CdSc4P4Se (R3m)

CdSc4P4Se was built from CdIn4P4Se (R3m; itself a constructed crystal) by replacing In by Sc.

We optimised the atoms and lattice with plane-wave r2SCAN in VASP, keeping the symmetry. We then ran the hybrid HSE06 (VASP) on the result. For comparison we relaxed it with PBEsol (VASP) and the machine-learned potential PET-MAD-S 1.6.

Computing times, on virtual CPUs of a shared Intel Xeon server
Method | k-points | One run
r2SCAN (VASP) | 7×7×7 | 6.6 min on 2 CPUs
PBEsol (VASP) | 7×7×7 | 6.1 min on 1 CPU
HSE06 (VASP) | 4×4×4 | 22 min on 16 CPUs
PET-MAD-S 1.6 | n/a | under 1 s on 1 CPU
One run is the wall time to compute the 10-atom cell from scratch, at fixed geometry with those k-points, plus any analysis of its bands, orbitals and charges, which differs between methods.

The formation energy's elemental references include orthorhombic P.

Property | Method and value
Band gap (eV) | r2SCAN gives 1.70, HSE06 gives 2.25, PBEsol gives 1.31
Formation energy (eV/atom) | r2SCAN gives −1.086, PBEsol gives −0.846, PET-MAD-S 1.6 gives −1.100
Volume per atom (Å³) | r2SCAN gives 26.51, PBEsol gives 25.79, PET-MAD-S 1.6 gives 26.45
Bulk modulus (GPa) | PET-MAD-S 1.6 gives 66
Harmonic-mean electron mass (m_e) | r2SCAN gives 3.074, PBEsol gives 2.454
Harmonic-mean hole mass (m_e) | r2SCAN gives 2.33, PBEsol gives 2.24

In r2SCAN the gap is direct; the valence edge is mainly P p and Sc d; the conduction edge is mainly Sc d.

At 0 K, PET-MAD-S 1.6 finds no imaginary vibration in a supercell of 40 atoms.

The crystal is trigonal (R3m). Its primitive cell in extended XYZ format, in Å:
10
Lattice="4.2206 0 0 -2.1103 -3.6551 0 0 2.4367 -17.1826" pbc="T T T"
P 0 0 -2.524
P 0 0 -12.66
P 0 -2.437 -5.887
P 2.11 -1.218 -9.272
Se 2.11 1.218 -16.048
Cd 0 0 -0.016
Sc 0 0 -10.08
Sc 0 -2.437 -3.305
Sc 2.11 1.218 -13.463
Sc 2.11 -1.218 -6.693

Cd has 1 P at 2.51 and 3 Se at 2.69 Å.